Crystal record: LaPdGa2Si (I4mm)

This crystal was built from LaPdAl2Si (I4mm; itself a constructed crystal) by replacing Al by Ga.

r2SCAN: meta-GGA DFT, gave the structure
HSE06: hybrid DFT, relaxed for itself

Computing times, on virtual CPUs of a shared AMD EPYC server
Method | k-points | One run
r2SCAN | 10×10×10 | 67 s on 1 CPU
r2SCAN+SOC | 10×10×10 | 1.9 min on 2 CPUs
HSE06 | 8×8×8 | 69 s on 6 CPUs
One run is the wall time to compute the 5-atom cell from scratch, at fixed geometry with those k-points, plus any analysis of its bands, orbitals and charges, which differs between methods.

The plasma energy is the unscreened one, from the bands' slopes on the Fermi surface, which was sampled on a fine grid of its own, and not on the k-mesh. It is not the plasmon's energy, which is shifted by transitions between bands. Among metals that have been measured, Drude fits to optical data mostly come within 10% of such values for simple and noble metals. They are up to about 40% lower for transition metals and their compounds, and lower still for strongly correlated ones. The mean over directions is a root mean square. The resistivity is only the part that phonons cause in a perfect, ordered crystal, by the Boltzmann equation with harmonic phonons and no thermal expansion. In tests, half of 74 compounds measured 1.1 to 2 times r2SCAN's value, or 1.2 to 2.1 times PBEsol's, in part from their defects. A quarter measured more, carbides often several times as much, and a few about a third less than was computed. The mean over directions is the inverse of the mean conductivity, and is near a polycrystal's value. HSE06 tends to make a metal's bands too wide and its moments too large, so a GGA is often nearer to measurement.

The crystal is tetragonal (I4mm). Its primitive cell in extended XYZ format, in Å:
5
Lattice="-4.3022 0 0 0 4.3022 0 2.1511 -2.1511 -5.2526" pbc="T T T"
Ga -2.151 0 -2.727
Ga 0 2.151 -2.727
Si 0 0 -4.335
Pd -2.151 2.151 -1.457
La -2.151 2.151 -5.218

At 0 K, r2SCAN finds no imaginary vibration in a supercell of 135 atoms.

Method | Formation energy (eV/atom) | Volume per atom (Å³) | Resistivity from phonons at 300 K (mean over directions), in μΩ cm | Drude plasma energy (mean over directions), in eV
r2SCAN | −0.797 | 19.44 | 24.5 | 4.16
HSE06 | −0.868 | 19.40 | n/a | n/a

It has no band gap in r2SCAN. It has none in HSE06 either.